Relaxed point defects in Cd9Te7Se2 (F222)

Each is one defect in a periodic cell, named by the atoms that it adds and removes. Nearby atoms may have rearranged, and its site needn't be the most stable one. Unless it was free, the lattice is the bulk crystal's, which may come from another functional.

One interstitial Ag atom (AgCd27Se6Te21), relaxed in r2SCAN+rVV10 with the lattice free:
55
Lattice="0 9.6503 -9.6658 9.681 19.3081 -9.6583 9.6811 19.2931 -29.005" pbc="T T T"
Te 19.314 45.095 -45.174
Cd 17.701 43.404 -43.511
Cd 17.572 40.034 -40.305
Cd 14.54 37.179 -40.242
Te 16.095 35.402 -38.697
Cd 14.498 33.749 -37.056
Cd 17.572 37.124 -37.051
Cd 11.359 30.463 -36.991
Se 16.068 38.588 -35.429
Cd 11.355 27.439 -33.933
Cd 14.493 30.4 -33.856
Cd 14.493 37.108 -33.834
Te 12.936 25.792 -32.204
Te 12.908 32.089 -32.244
Te 16.106 35.427 -32.235
Cd 11.28 24.096 -30.574
Cd 11.346 30.459 -30.566
Cd 14.498 33.759 -30.634
Te 9.658 25.764 -29.013
Se 12.906 28.929 -29.012
Te 16.095 32.107 -28.993
Cd 11.346 27.399 -27.459
Cd 8.06 24.109 -27.394
Cd 14.54 30.329 -27.448
Te 9.663 22.45 -25.789
Te 12.907 25.769 -25.781
Te 12.936 32.066 -25.82
Cd 7.978 20.81 -24.246
Cd 11.274 24.104 -24.179
Cd 11.355 30.419 -24.092
Te 9.659 19.269 -22.572
Te 6.415 22.431 -22.554
Te 9.663 25.757 -22.569
Se 12.937 28.927 -22.558
Cd 8.06 24.099 -20.965
Cd 11.359 27.395 -21.034
Cd 7.961 17.762 -20.88
Se 6.395 19.279 -19.346
Te 9.658 22.444 -19.346
Te 9.677 28.936 -19.339
Cd 7.961 20.795 -17.813
Cd 11.28 24.111 -17.784
Cd 4.827 17.837 -17.739
Te 6.415 16.126 -16.139
Te 9.659 19.288 -16.121
Te 6.425 22.438 -16.116
Cd 4.863 14.453 -14.514
Cd 7.978 17.747 -14.447
Se 6.387 19.277 -12.922
Te 9.633 22.42 -12.843
Cd 4.827 11.07 -11.288
Te 3.243 6.475 -9.678
Te 3.243 12.781 -9.683
Se 3.256 9.638 -6.462
Ag 1.59 4.803 -4.848
